Relaxed surfaces of CsHf5Sc13Se36In12 (P2/m)

Miller indices refer to the conventional cell with roughly a = 6.7 Å, b = 11.6 Å, c = 24.1 Å, beta = 95.3°. A slab's termination, or an adsorbate's site, needn't be the most stable one. Unless it was free, the lattice is the bulk crystal's, which may come from another functional.

A (10-1) slab (2 Cs, 10 Hf, 24 In, 26 Sc and 72 Se atoms), relaxed in r2SCAN+rVV10 with the first 61 atoms held:
134
Lattice="11.5467 0 0 0 24.4836 0 0 0 30.5538" pbc="T T F"
In 1.959 21.61 12.496
In 9.588 21.61 12.496
In 5.773 21.882 12.491
Hf 0 1.236 12.877
Sc 3.858 1.236 12.877
Sc 7.689 1.236 12.877
Cs 0 13.478 12.877
In 5.773 5.075 13.264
In 1.959 5.347 13.259
In 9.588 5.347 13.259
Se 5.773 16.431 13.48
Se 1.915 16.455 13.506
Se 9.631 16.455 13.506
Se 0 7.699 13.892
Se 3.88 7.709 13.935
Se 7.667 7.709 13.935
Se 1.889 24.413 14.243
Se 9.658 24.413 14.243
Hf 0 18.034 14.309
Sc 3.874 18.072 14.323
Sc 7.672 18.072 14.323
Se 5.773 24.407 14.256
Se 0 3.15 14.743
Sc 1.95 9.488 14.723
Sc 9.597 9.488 14.723
Hf 5.773 9.572 14.696
Se 3.845 3.164 14.782
Se 7.702 3.164 14.782
Se 1.892 19.868 15.084
Se 9.655 19.868 15.084
Se 5.773 19.878 15.151
Se 3.863 11.135 15.526
Se 7.683 11.135 15.526
Se 0 11.122 15.578
In 0 22.218 15.806
In 3.846 22.171 15.811
In 7.701 22.171 15.811
Sc 1.93 1.855 16.154
Sc 5.773 1.855 16.154
Sc 9.617 1.855 16.154
In 0 5.975 16.502
In 3.846 6.022 16.497
In 7.701 6.022 16.497
Se 0 17.071 16.73
Se 3.863 17.058 16.782
Se 7.683 17.058 16.782
Se 1.892 8.325 17.224
Se 5.773 8.315 17.157
Se 9.655 8.325 17.224
Se 3.845 0.546 17.526
Se 7.702 0.546 17.526
Se 0 0.56 17.565
Hf 5.773 18.621 17.612
Sc 1.95 18.705 17.585
Sc 9.597 18.705 17.585
Sc 3.874 10.121 17.985
Sc 7.672 10.121 17.985
Hf 0 10.159 17.999
Se 1.889 3.78 18.065
Se 5.773 3.786 18.051
Se 9.658 3.78 18.065
Se 0 1.553 8.167
Se 3.842 1.709 8.211
Se 7.705 1.709 8.211
In 0 4.109 9.433
In 3.849 4.247 9.541
In 7.698 4.247 9.541
Sc 1.945 0.753 9.697
Sc 5.773 0.769 9.683
Sc 9.602 0.753 9.697
Se 3.903 16.414 9.88
Se 7.644 16.414 9.88
Se 0 16.222 10.054
Se 1.881 7.017 10.685
Se 5.773 7.011 10.667
Se 9.665 7.017 10.685
Se 3.854 23.807 11.001
Se 7.692 23.807 11.001
Sc 1.928 17.504 11.085
Sc 9.619 17.504 11.085
Se 0 23.829 11.075
Hf 5.773 17.499 11.153
Se 1.891 2.658 11.541
Se 5.773 2.656 11.524
Se 9.656 2.658 11.541
Sc 3.872 8.598 11.522
Sc 7.675 8.598 11.522
Hf 0 8.608 11.575
Se 0 19.36 11.946
Se 3.885 19.387 11.925
Se 7.662 19.387 11.925
Se 1.9 10.378 12.16
Se 5.773 10.393 12.241
Se 9.647 10.378 12.16
Se 3.865 20.546 18.326
Se 7.681 20.546 18.326
Se 0 20.628 18.354
Se 1.914 11.807 18.694
Se 9.633 11.807 18.694
Se 5.773 11.888 18.668
In 5.773 23.289 19.07
In 1.989 22.929 19.157
In 9.557 22.929 19.157
Hf 0 2.354 19.284
Sc 3.882 2.361 19.317
Sc 7.664 2.361 19.317
Cs 0 14.791 19.687
In 1.994 6.977 19.909
In 5.773 6.958 19.882
In 9.553 6.977 19.909
Se 5.773 17.919 20.185
Se 1.883 17.935 20.253
Se 9.664 17.935 20.253
Se 0 9.02 20.486
Se 3.909 9.075 20.552
Se 7.638 9.075 20.552
Hf 0 19.695 20.672
Sc 3.86 19.672 20.727
Sc 7.687 19.672 20.727
Se 5.773 1.237 20.827
Se 1.873 1.436 20.883
Se 9.674 1.436 20.883
Hf 5.773 11.108 21.077
Sc 1.932 10.996 21.179
Sc 9.615 10.996 21.179
Se 1.886 21.271 21.727
Se 9.661 21.271 21.727
Se 5.773 21.273 21.806
Se 3.882 12.276 22.227
Se 7.665 12.276 22.227
Se 0 12.2 22.284
In 0 24.235 22.431
In 3.875 23.454 22.523
In 7.671 23.454 22.523

A (010) slab (2 Cs, 10 Hf, 24 In, 26 Sc and 72 Se atoms), relaxed in r2SCAN+rVV10:
134
Lattice="13.3341 0 0 -2.2704 24.3781 0 0 0 28.8267" pbc="T T F"
In 3.981 5.127 9.194
In 0.411 22.017 9.167
In 10.758 5.372 9.312
Se 11.216 10.136 9.35
Se -0.134 17.069 9.321
In 6.981 21.873 9.312
Se 4.556 10.269 9.433
Se 6.473 16.897 9.396
Se 2.031 2.919 9.524
Se 2.375 24.234 9.546
Se 8.761 2.926 9.599
Se 2.094 7.394 9.643
Se 2.35 19.831 9.642
Se 8.959 19.754 9.602
Se 8.947 24.295 9.569
Se 8.709 7.395 9.653
Sc -0.005 1.403 9.961
Sc 6.665 1.407 9.966
Sc 0.008 8.937 9.985
Sc 6.655 8.966 9.995
Sc 4.388 18.23 9.968
Sc 11.063 18.241 9.95
Cs 5.463 13.581 11.297
Sc 3.33 1.392 11.392
Hf 9.998 1.414 11.405
Hf 3.356 9.128 11.405
Hf 10.061 9.135 11.377
Hf 7.699 18.015 11.357
Hf 0.992 18.085 11.361
In 1.059 5.304 11.508
In 7.695 5.281 11.526
Se 1.17 10.591 11.519
Se 7.85 10.612 11.518
Se 3.195 16.592 11.492
Se 9.897 16.572 11.474
In 3.368 21.889 11.506
In 9.997 21.891 11.494
Se -1.106 24.165 11.539
Se 5.484 3.005 11.554
Se 12.134 3.007 11.56
Se 12.122 7.384 11.644
Se -1.098 19.794 11.634
Se 5.619 19.759 11.62
Se 5.602 24.187 11.563
Se 5.469 7.423 11.66
Se 11.097 10.61 13.326
Se 6.632 16.533 13.319
Se -0.026 16.578 13.291
Se 2.229 2.896 13.419
Se 8.912 2.886 13.408
Se 2.246 7.602 13.442
Se 8.897 7.626 13.437
Se 4.413 10.627 13.357
Se 8.812 19.546 13.405
Se 2.158 19.576 13.422
Se 2.163 24.288 13.421
Se 8.81 24.283 13.39
Sc 0.011 1.391 13.54
Sc 6.65 1.407 13.538
Sc 11.061 17.964 13.519
Sc 0.019 9.21 13.576
Sc 6.673 9.218 13.57
Sc 4.364 17.961 13.561
In 4.35 5.365 13.709
In 6.717 21.764 13.735
In 0.038 21.927 13.699
In 11.008 5.338 13.775
In 1.021 5.245 15.127
In 7.675 5.408 15.091
In 3.384 21.833 15.051
In 10.042 21.807 15.118
Sc 3.318 1.403 15.287
Sc 10.013 1.387 15.289
Sc 3.332 9.208 15.307
Sc 10.029 9.21 15.266
Sc 1.04 17.962 15.25
Sc 7.72 17.954 15.257
Se 5.582 2.888 15.436
Se 12.229 2.883 15.406
Se 5.58 7.626 15.421
Se 12.234 7.596 15.404
Se 5.495 19.546 15.39
Se -1.188 19.57 15.385
Se -1.171 24.276 15.408
Se 5.48 24.286 15.419
Se 1.084 10.594 15.535
Se 7.761 10.638 15.507
Se 9.98 16.545 15.47
Se 3.295 16.562 15.501
Se 2.156 7.378 17.192
Se 8.774 7.413 17.207
Se 8.923 19.749 17.167
Se 2.27 19.788 17.183
Se 2.164 3.007 17.288
Se 8.791 2.985 17.264
In 4.396 5.281 17.333
In 11.025 5.282 17.321
Se 11.197 10.58 17.335
Se -0.111 16.58 17.308
Se 6.542 16.56 17.309
In -0.001 21.867 17.319
In 6.698 21.89 17.3
Se 2.259 24.165 17.267
Se 8.909 24.167 17.273
Sc -0.001 1.401 17.435
Hf 6.665 1.38 17.421
Se 4.496 10.6 17.353
Hf 4.331 18.037 17.449
Hf 11.037 18.044 17.421
Hf 0.066 9.087 17.466
Hf 6.693 9.157 17.47
Cs 8.929 13.591 17.53
Sc 1.051 18.235 18.841
Sc 7.737 18.206 18.832
Sc 3.334 1.391 18.865
Sc 9.998 1.387 18.861
Sc 3.33 8.931 18.877
Sc 10.004 8.941 18.859
Se 12.042 7.341 19.185
Se 5.433 7.418 19.225
Se -1.036 19.778 19.183
Se 5.683 19.777 19.174
Se 5.632 24.245 19.228
Se 5.445 2.877 19.258
Se 12.017 2.938 19.281
Se -0.973 24.253 19.303
Se 7.919 10.274 19.43
Se 9.837 16.903 19.393
In 7.412 5.299 19.515
Se 1.192 10.103 19.506
Se 3.176 17.036 19.477
In 3.634 21.799 19.514
In 10.411 22.045 19.633
In 0.647 5.155 19.66

A (11-1) slab (3 Cs, 15 Hf, 36 In, 39 Sc and 108 Se atoms), relaxed in r2SCAN+rVV10:
201
Lattice="13.3341 0 0 -2.2704 24.3781 0 0 0 34.5258" pbc="T T F"
Se 4.515 8.936 7.904
Se 11.195 8.951 7.899
In 3.98 4.072 8.561
In 10.738 4.274 8.645
Se 2.053 6.279 8.728
Se 8.719 6.319 8.721
Sc -0.014 7.889 8.729
Sc 6.651 7.904 8.74
Se 2.02 2.014 9.392
Se 8.77 2.006 9.448
In 0.391 21.196 9.826
Se 1.168 9.797 9.907
Se 7.822 9.824 9.924
In 6.994 21.107 9.94
Se 2.367 23.403 9.92
Se 8.95 23.427 9.971
Sc -0.008 0.589 10.068
Sc 6.664 0.607 10.069
Hf 3.351 8.338 10.092
Hf 10.043 8.396 10.101
Se 5.478 6.723 10.708
Se 12.116 6.718 10.687
Se 8.987 19.147 10.737
Se 2.306 19.179 10.748
Se 6.497 16.403 10.828
Se -0.136 16.375 10.876
In 1.053 4.661 10.959
In 7.738 4.673 10.977
Sc 11.068 17.646 11.279
Sc 4.371 17.706 11.284
Se 12.128 2.441 11.369
Se 5.486 2.459 11.363
Sc 3.332 0.85 11.507
Hf 9.989 0.861 11.539
Se 4.411 10.171 11.713
Se 11.096 10.199 11.71
Se -1.101 23.66 11.909
Se 5.589 23.676 11.929
Sc 6.677 8.844 12.174
Sc 0.005 8.86 12.175
In 3.307 21.489 12.285
In 9.988 21.479 12.306
Se 2.237 7.277 12.426
Se 8.914 7.313 12.432
Cs 5.617 13.426 12.68
Hf 0.978 17.688 12.747
Hf 7.707 17.696 12.712
Se -1.105 19.414 12.743
Se 5.594 19.436 12.738
In 4.313 5.113 12.991
In 10.991 5.116 13.018
Se 9.867 16.234 13.026
Se 3.22 16.266 13.034
Se 2.218 2.657 13.24
Se 8.905 2.658 13.216
Sc 0.005 1.199 13.591
Sc 6.645 1.227 13.572
Se 1.103 10.686 13.738
Se 7.771 10.695 13.748
Se 2.17 24.117 13.746
Se 8.803 24.107 13.734
Sc 3.308 9.229 13.967
Sc 10.052 9.274 13.974
In 0.053 21.861 14.303
Se 5.581 7.682 14.374
Se 12.253 7.68 14.365
In 6.747 21.725 14.389
In 1.111 5.228 14.621
In 7.79 5.563 14.619
Se 8.798 19.449 14.55
Se 2.141 19.475 14.563
Se 6.624 16.489 14.846
Se -0.035 16.499 14.87
Sc 11.047 17.888 14.851
Sc 4.364 17.951 14.851
Se 12.222 3.06 15.128
Se 5.573 3.07 15.158
Sc 3.319 1.523 15.395
Sc 10 1.539 15.397
Se 4.472 11.047 15.626
Se 7.751 0.02 15.684
Se 11.14 11.041 15.665
Se -1.17 24.363 15.675
Hf 0.01 9.693 15.894
Hf 6.692 9.655 15.893
In 3.268 21.926 15.969
In 9.94 21.896 16.032
Se 2.208 8.043 16.2
Se 8.863 8.041 16.187
Se -1.209 19.775 16.495
Se 5.485 19.758 16.507
In 4.325 5.795 16.573
In 11.045 5.888 16.56
Sc 1.007 18.158 16.676
Sc 7.738 18.157 16.696
Se 3.275 16.75 16.947
Se 2.216 3.395 16.998
Se 8.84 3.389 16.989
Se 9.952 16.718 16.955
Sc -0.003 1.862 17.263
Hf 6.664 1.862 17.263
Cs 5.529 14.052 17.263
Se 4.487 0.336 17.537
Se 11.112 0.33 17.527
Se 1.105 11.385 17.571
Se 7.782 11.353 17.579
Sc 3.319 9.946 17.83
Sc 10.05 9.945 17.85
Se 5.572 8.345 18.018
Se 12.266 8.328 18.031
In 0.013 22.215 17.966
In 6.733 22.308 17.952
Se 2.195 20.062 18.338
Se 8.85 20.06 18.326
In 1.117 6.207 18.494
In 7.789 6.177 18.557
Hf 4.365 18.448 18.633
Hf 11.047 18.41 18.632
Se 5.577 3.705 18.842
Se 12.228 3.74 18.851
Se -0.082 17.062 18.86
Se 6.586 17.056 18.899
Sc 3.328 2.186 19.129
Sc 10.008 2.202 19.131
Se 1.106 0.665 19.398
Se 7.755 0.655 19.368
Sc 0.01 10.215 19.675
Sc 6.693 10.152 19.675
Se 4.434 11.614 19.68
Se 11.092 11.604 19.655
In 3.268 22.54 19.906
In 9.947 22.875 19.905
Se 8.916 8.628 19.963
Se 2.259 8.654 19.976
In 4.31 6.379 20.136
In 11.004 6.242 20.223
Se -1.196 20.423 20.161
Se 5.477 20.421 20.152
Sc 1.006 18.829 20.551
Sc 7.749 18.874 20.558
Se 2.255 3.996 20.792
Se 8.888 3.986 20.779
Se 3.286 17.408 20.778
Se 9.955 17.417 20.788
Sc -0.011 2.526 20.935
Sc 6.683 2.498 20.954
Se 4.423 1.067 21.31
Se 11.109 1.067 21.285
Se 7.838 11.837 21.492
Se 1.19 11.869 21.5
In 0.066 22.987 21.508
In 6.744 22.99 21.535
Se 5.463 8.667 21.788
Se 12.162 8.689 21.782
Hf 3.35 10.407 21.814
Hf 10.079 10.415 21.779
Cs 5.441 14.677 21.846
Se 2.144 20.79 22.093
Se 8.82 20.826 22.1
In 1.069 6.624 22.22
In 7.751 6.614 22.241
Sc 11.052 19.243 22.351
Sc 4.381 19.259 22.352
Se 5.468 4.427 22.597
Se 12.158 4.443 22.617
Se -0.038 17.904 22.816
Se 6.646 17.932 22.812
Hf 3.339 2.864 22.987
Sc 9.996 2.875 23.019
Se 1.2 1.284 23.157
Se 7.841 1.266 23.163
Sc 6.686 10.397 23.242
Sc -0.011 10.457 23.247
In 3.32 23.43 23.549
Se 11.193 11.728 23.65
In 10.005 23.442 23.567
Se 4.56 11.7 23.698
Se 8.751 8.924 23.777
Se 2.07 8.956 23.788
Se -1.058 21.385 23.839
Se 5.58 21.38 23.818
Hf 1.014 19.707 24.425
Hf 7.706 19.765 24.433
Sc 0.002 3.136 24.458
Sc 6.664 3.118 24.457
Se 2.107 4.676 24.555
Se 8.69 4.7 24.606
In 4.063 6.996 24.586
Se 3.235 18.279 24.602
Se 9.89 18.306 24.618
In 10.667 6.907 24.7
Se 4.557 1.719 25.078
Se 11.307 1.711 25.134
Sc 4.407 20.199 25.786
Sc 11.071 20.214 25.797
Se 2.338 21.784 25.805
Se 9.004 21.824 25.798
In 0.319 23.829 25.881
In 7.077 24.031 25.965
Se -0.138 19.152 26.627
Se 6.542 19.167 26.622

A (101) slab (2 Cs, 10 Hf, 24 In, 26 Sc and 72 Se atoms), relaxed in r2SCAN+rVV10 with the first 67 atoms held:
134
Lattice="11.5467 0 0 0 25.617 0 0 0 29.9555" pbc="T T F"
Se 5.773 12.747 12.303
Se 1.915 12.755 12.338
Se 9.631 12.755 12.338
Se 3.88 16.016 12.318
Se 7.667 16.016 12.318
Se 0 16.003 12.36
In 5.773 0.81 12.57
In 1.959 1.046 12.706
In 9.588 1.046 12.706
Sc 3.874 5.021 12.946
Sc 7.672 5.021 12.946
Se 0 24.016 12.856
Se 3.845 24.009 12.897
Se 7.702 24.009 12.897
Hf 0 5.047 12.977
Sc 1.93 22.182 13.406
Sc 5.773 22.182 13.406
Sc 9.617 22.182 13.406
Hf 0 13.7 13.836
Sc 3.874 13.726 13.867
Sc 7.672 13.726 13.867
Se 3.845 20.355 13.916
Se 7.702 20.355 13.916
Se 0 20.347 13.956
In 1.959 17.7 14.107
In 9.588 17.7 14.107
In 5.773 17.936 14.242
Se 0 2.744 14.453
Se 3.88 2.73 14.495
Se 7.667 2.73 14.495
Se 1.915 5.992 14.475
Se 5.773 5.999 14.509
Se 9.631 5.992 14.475
Se 0 11.634 15.423
Se 1.892 14.88 15.44
Se 9.655 14.88 15.44
Se 3.863 11.596 15.461
Se 7.683 11.596 15.461
Se 5.773 14.854 15.502
In 0 25.544 15.813
In 3.846 25.587 15.833
In 7.701 25.587 15.833
Se 1.889 22.859 16.034
Se 5.773 22.87 16.025
Se 9.658 22.859 16.034
Sc 1.95 3.856 16.082
Hf 5.773 3.941 16.102
Sc 9.597 3.856 16.082
Cs 0 8.228 16.538
Hf 0 21.037 16.538
Sc 3.858 21.037 16.538
Sc 7.689 21.037 16.538
Hf 5.773 12.515 16.974
Sc 1.95 12.601 16.994
Sc 9.597 12.601 16.994
Se 1.889 19.215 17.042
Se 9.658 19.215 17.042
Se 5.773 19.203 17.051
In 3.846 16.487 17.243
In 7.701 16.487 17.243
In 0 16.529 17.263
Se 1.892 1.577 17.635
Se 5.773 1.603 17.573
Se 9.655 1.577 17.635
Se 3.863 4.86 17.615
Se 7.683 4.86 17.615
Se 0 4.822 17.653
Se 3.896 5.223 8.188
Se 7.651 5.223 8.188
Se 0 5.347 8.183
In 0 2.703 9.111
Se 0 14.34 9.135
Se 3.894 14.502 9.096
Se 7.653 14.502 9.096
In 3.776 2.558 9.182
In 7.771 2.558 9.182
Se 1.885 24.995 9.6
Se 9.662 24.995 9.6
Se 5.773 25.112 9.753
Hf 5.773 5.847 9.906
Sc 1.948 5.926 9.867
Sc 9.599 5.926 9.867
Cs 0 10.801 10.019
Hf 0 23.497 10.399
Sc 3.865 23.481 10.382
Sc 7.682 23.481 10.382
Sc 1.934 14.815 10.724
Sc 9.612 14.815 10.724
Se 1.884 21.521 10.724
Se 5.773 21.523 10.716
Se 9.663 21.521 10.724
Hf 5.773 14.755 10.754
In 0 19.226 11.087
In 3.85 19.214 11.066
In 7.697 19.214 11.066
Se 5.773 3.719 11.299
Se 3.898 7.109 11.285
Se 7.649 7.109 11.285
Se 1.892 3.781 11.364
Se 9.655 3.781 11.364
Se 0 7.11 11.363
Se 1.88 10.503 18.64
Se 5.773 10.497 18.579
Se 9.667 10.503 18.64
Se 3.881 13.813 18.586
Se 7.666 13.813 18.586
Se 0 13.871 18.64
In 5.773 23.881 18.92
In 1.98 23.922 18.957
In 9.567 23.922 18.957
Hf 0 2.829 19.234
Se 3.849 21.628 19.222
Se 7.698 21.628 19.222
Se 0 21.667 19.151
Sc 3.866 2.79 19.25
Sc 7.681 2.79 19.25
Sc 1.936 19.639 19.588
Sc 5.773 19.627 19.58
Sc 9.61 19.639 19.588
Sc 3.858 11.65 20.095
Sc 7.689 11.65 20.095
Hf 0 11.761 20.058
Se 3.843 18.028 20.177
Se 7.704 18.028 20.177
Se 0 18.102 20.294
In 1.984 15.11 20.788
In 9.563 15.11 20.788
Se 5.773 2.832 20.891
Se 1.88 3.047 20.867
Se 9.667 3.047 20.867
In 5.773 14.949 20.85
Se 1.884 12.369 21.737
Se 9.663 12.369 21.737
Se 5.773 12.288 21.765

A (12-1) slab (3 Cs, 15 Hf, 36 In, 39 Sc and 108 Se atoms), relaxed in r2SCAN+rVV10 with the first 106 atoms held:
201
Lattice="17.6411 0 0 -3.4322 24.2418 0 0 0 31.7118" pbc="T T F"
Se 14.667 2.148 12.544
Sc 5.024 8.436 12.498
In -2.597 20.776 12.522
Sc 8.815 0.624 12.747
Se 10.94 6.827 12.7
Se 3.279 18.655 12.751
Se -0.494 23.332 12.941
In 16.798 4.714 12.976
Hf 9.181 17.016 12.976
Se 13.021 9.952 13.051
Hf 1.259 8.597 13.231
Se 15.051 15.612 13.177
In 11.309 20.929 13.246
Se 10.945 2.233 13.262
Sc 5.033 0.713 13.466
Se 7.139 6.921 13.483
Se -0.524 18.753 13.532
Sc 5.377 17.155 13.678
Se 13.369 23.425 13.655
In 13.022 4.746 13.751
Se 9.207 10.039 13.814
Se 11.253 15.715 13.882
Se 7.152 2.333 14.041
Sc 15.137 8.619 13.98
In 7.482 21.001 13.965
Se 3.325 7.008 14.149
Sc 1.258 0.803 14.195
Se 13.4 18.839 14.242
Se 9.573 23.514 14.349
In 9.243 4.845 14.425
Sc 1.588 17.228 14.41
Se 5.472 10.132 14.508
Se 7.518 15.808 14.576
In 3.703 21.101 14.639
Se 3.356 2.422 14.735
Sc 11.348 8.692 14.712
Sc 15.124 0.893 14.924
Se -0.393 7.094 14.858
Se 9.586 18.926 14.908
In 5.416 4.918 15.144
Se 5.78 23.614 15.128
Se 1.674 10.235 15.213
Hf -2.175 17.25 15.159
Se 3.704 15.895 15.339
Se 17.219 2.515 15.449
Hf 7.544 8.831 15.415
In -0.073 21.133 15.415
Sc 11.342 0.981 15.643
Se 13.446 7.192 15.639
Se 5.785 19.02 15.69
Se 2.058 23.699 15.846
In 1.681 5.071 15.868
Sc 11.701 17.411 15.892
Se 15.524 10.33 15.963
Se -0.09 15.966 16.043
Sc 3.754 8.865 16.118
In 13.771 21.552 16.106
Se 13.431 2.599 16.173
Se 9.615 7.272 16.322
Hf 7.558 1.07 16.361
Cs 5.842 13.191 16.361
Se 2.068 19.11 16.4
Se -1.748 23.783 16.549
In 15.553 4.83 16.616
Sc 7.929 17.516 16.604
Se 11.773 10.416 16.679
Sc -0.018 8.971 16.83
Se 13.8 16.051 16.759
Se 9.625 2.683 16.876
In 10.003 21.311 16.854
Se 5.898 7.362 17.032
Sc 3.774 1.159 17.079
Se -1.763 19.19 17.083
In 11.757 5.249 17.308
Hf 4.139 17.551 17.308
Se 12.106 23.867 17.273
Se 7.979 10.487 17.383
Se 10.01 16.147 17.509
Se 5.904 2.768 17.594
Hf 13.859 9.132 17.563
In 6.268 21.464 17.578
Sc -0.009 1.248 17.798
Se 2.097 7.456 17.814
Se 12.076 19.288 17.864
Sc 0.335 17.69 18.01
Se 8.327 23.96 17.987
In 7.98 5.281 18.083
Se 4.165 10.574 18.146
Se 6.211 16.25 18.214
Sc 10.096 9.154 18.312
In 2.441 21.536 18.297
Se 2.111 2.868 18.373
Sc 13.857 1.338 18.527
Se 15.925 7.543 18.48
Se 8.358 19.374 18.574
Sc 14.187 17.763 18.742
Se 4.531 24.049 18.681
In 4.201 5.381 18.757
Se 0.43 10.667 18.84
Se 2.476 16.343 18.908
Sc 6.306 9.227 19.044
In -1.338 21.636 18.971
Se 15.956 2.957 19.067
Se 12.207 7.629 19.19
Se 4.545 19.461 19.239
Sc 10.083 1.428 19.256
In 2.758 19.664 8.185
Se 4.638 23.093 8.372
In -1.388 21.013 8.581
Se 4.466 17.512 8.958
Se 0.74 22.87 9.243
Se 14.239 8.724 9.268
Sc 9.914 0.271 9.455
In 12.717 20.083 9.461
Se 12.121 1.581 9.576
Se 0.822 18.224 9.84
Sc 6.274 0.059 9.936
Se -3.062 22.972 9.962
Se 10.523 9.312 10.073
In 9.137 20.549 10.099
Se 8.26 1.958 10.438
Sc 6.472 16.651 10.437
Se 6.63 8.732 10.546
In 4.925 21.147 10.516
Se 14.626 18.286 10.562
Sc 2.483 0.158 10.677
In 10.682 3.796 10.678
Sc 16.193 7.953 10.692
Se 8.736 15.577 10.84
Se 10.844 22.975 10.847
Se 4.603 1.837 10.986
Hf 2.832 16.943 10.966
Hf 12.561 8.332 11.159
Se 0.694 6.553 11.279
Sc 16.411 0.301 11.417
Se 10.904 18.593 11.386
Se 7.043 23.086 11.52
In 6.31 4.152 11.6
Se 2.905 9.577 11.606
Sc -0.902 17.052 11.647
In 1.141 20.892 11.622
Se 0.824 2.011 11.712
Sc 8.795 8.376 11.807
Cs 10.678 12.603 11.818
Se 4.803 15.336 11.825
Hf 12.721 0.512 11.976
In 2.706 4.608 11.962
Se 7.06 18.61 12.031
Se 14.576 6.618 12.149
Se 3.304 23.169 12.215
Se -0.876 9.861 12.3
Se 1.147 15.509 12.315
Sc 13.001 17.166 12.388
In 0.424 5.697 19.552
Se 14.261 10.759 19.575
Hf 10.32 17.826 19.587
Se 0.793 24.163 19.564
Se 12.086 3.037 19.746
Se -1.334 16.333 19.652
In 12.583 21.647 19.769
Sc 6.306 1.61 19.874
Hf 2.489 9.428 19.859
Se 8.433 7.628 19.992
Se 0.731 19.588 20.035
Se -2.846 24.143 20.112
Sc 6.593 17.854 20.235
Sc 16.323 9.272 20.344
Se 10.475 10.882 20.289
Se 12.522 16.541 20.407
Hf 2.546 1.695 20.54
In 14.223 5.935 20.514
Se 14.779 19.726 20.568
Se 4.63 7.806 20.691
Se 8.433 2.765 20.806
Se 14.423 0.066 20.93
Se 6.928 11.049 20.876
Sc 2.88 18.005 20.903
Cs 1.018 13.82 20.956
In 9.065 21.986 20.986
Sc 16.508 1.505 21.101
Sc 12.497 9.384 21.127
In 10.428 4.829 21.245
Se 8.735 16.764 21.178
Se 4.559 3.131 21.314
Se 0.788 7.944 21.391
Se 10.99 19.848 21.448
Hf -0.879 17.998 21.531
Hf 8.907 9.395 21.776
Se 2.977 10.905 21.886
Sc 13.133 18.412 22.024
Se 4.984 17.303 22.091
Se 0.877 2.822 22.236
In 6.791 6.209 22.188
Se 14.735 8.329 22.248
Sc 5.257 9.789 22.273
In 2.73 4.994 22.615
Se 1.159 17.063 22.644
Se 10.912 8.439 22.962
In 16.683 6.5 23.153
Se 15.084 17.591 23.419
Se 7.142 8.647 23.644

A (100) slab (2 Cs, 10 Hf, 24 In, 26 Sc and 72 Se atoms), relaxed in r2SCAN+rVV10 with the first 73 atoms held:
134
Lattice="11.5467 0 0 0 24.153 0 0 0 32.1376" pbc="T T F"
Se 0 17.032 12.706
Se 3.88 17.035 12.662
Se 7.667 17.035 12.662
Sc 1.95 6.854 12.808
Hf 5.773 6.942 12.805
Sc 9.597 6.854 12.808
Se 0 21.642 13.121
Se 3.845 21.639 13.08
Se 7.702 21.639 13.08
Se 1.915 13.889 13.527
Se 5.773 13.874 13.496
Se 9.631 13.889 13.527
In 0 2.99 13.567
In 3.846 3.036 13.576
In 7.701 3.036 13.576
Se 3.863 8.221 14.028
Se 7.683 8.221 14.028
In 1.959 19.125 13.953
In 9.588 19.125 13.953
In 5.773 19.388 14.023
Se 0 8.195 14.075
Se 1.889 0.453 14.477
Se 5.773 0.462 14.465
Se 9.658 0.453 14.477
Hf 0 15.191 14.729
Se 5.773 5.065 14.833
Sc 3.874 15.224 14.753
Sc 7.672 15.224 14.753
Se 1.892 5.056 14.9
Se 9.655 5.056 14.9
Hf 0 22.977 15.436
Sc 3.858 22.977 15.436
Sc 7.689 22.977 15.436
Se 1.892 16.746 15.972
Se 5.773 16.737 16.039
Se 9.655 16.746 15.972
Hf 0 6.611 16.143
Sc 3.874 6.578 16.12
Sc 7.672 6.578 16.12
Se 1.889 21.349 16.395
Se 5.773 21.34 16.407
Se 9.658 21.349 16.395
In 5.773 2.414 16.849
Se 0 13.607 16.797
Se 3.863 13.581 16.844
Se 7.683 13.581 16.844
In 1.959 2.677 16.919
In 9.588 2.677 16.919
Se 1.915 7.913 17.345
Se 9.631 7.913 17.345
In 0 18.812 17.305
In 3.846 18.766 17.297
In 7.701 18.766 17.297
Se 5.773 7.928 17.376
Se 0 0.16 17.751
Se 3.845 0.163 17.792
Se 7.702 0.163 17.792
Sc 1.95 14.948 18.064
Hf 5.773 14.86 18.067
Sc 9.597 14.948 18.064
Se 0 4.769 18.166
Se 3.88 4.767 18.21
Se 7.667 4.767 18.21
Cs 0 10.607 18.757
Sc 1.93 22.684 18.757
Sc 5.773 22.684 18.757
Sc 9.617 22.684 18.757
Se 0 16.445 19.349
Se 3.88 16.447 19.305
Se 7.667 16.447 19.305
Hf 5.773 6.354 19.448
Sc 1.95 6.266 19.451
Sc 9.597 6.266 19.451
Se 5.773 5.79 8.143
Se 1.889 5.665 8.222
Se 9.658 5.665 8.222
Hf 0 6.75 9.617
Sc 3.848 6.869 9.556
Sc 7.699 6.869 9.556
In 5.773 3.494 9.783
In 1.98 3.247 9.949
In 9.567 3.247 9.949
Se 0 14.64 10.021
Se 3.894 14.627 10.009
Se 7.653 14.627 10.009
Se 1.873 8.381 10.629
Se 9.674 8.381 10.629
Se 5.773 8.408 10.698
Se 0 0.645 11.1
Se 3.842 0.708 11.187
Se 7.705 0.708 11.187
Sc 1.942 15.489 11.429
Sc 9.605 15.489 11.429
Hf 5.773 15.42 11.477
Se 0 5.175 11.604
Se 3.884 5.248 11.625
Se 7.663 5.248 11.625
Cs 0 11.356 11.624
Sc 1.932 23.421 12.177
Sc 5.773 23.423 12.182
Sc 9.615 23.421 12.177
Se 0 20.927 19.648
Se 3.834 20.977 19.626
Se 7.713 20.977 19.626
In 4.032 2.308 20.02
In 7.515 2.308 20.02
In 0 2.004 20.164
Se 5.773 13.436 20.348
Se 1.899 13.41 20.424
Se 9.648 13.41 20.424
In 5.773 18.668 20.616
In 1.974 18.576 20.661
In 9.572 18.576 20.661
Se 0 7.137 20.841
Se 3.895 6.891 21.026
Se 7.651 6.891 21.026
Hf 0 14.947 21.323
Se 1.875 23.813 21.288
Se 5.773 23.791 21.285
Se 9.672 23.813 21.288
Sc 3.863 14.949 21.365
Sc 7.683 14.949 21.365
Hf 0 22.033 21.889
Sc 3.868 22.055 21.939
Sc 7.679 22.055 21.939
Se 1.877 16.253 22.745
Se 5.773 16.306 22.746
Se 9.67 16.253 22.745
Se 5.773 20.515 23.04
Se 1.872 20.611 23.076
Se 9.675 20.611 23.076
In 3.901 18.191 24.204
In 7.646 18.191 24.204
In 0 18.273 24.222
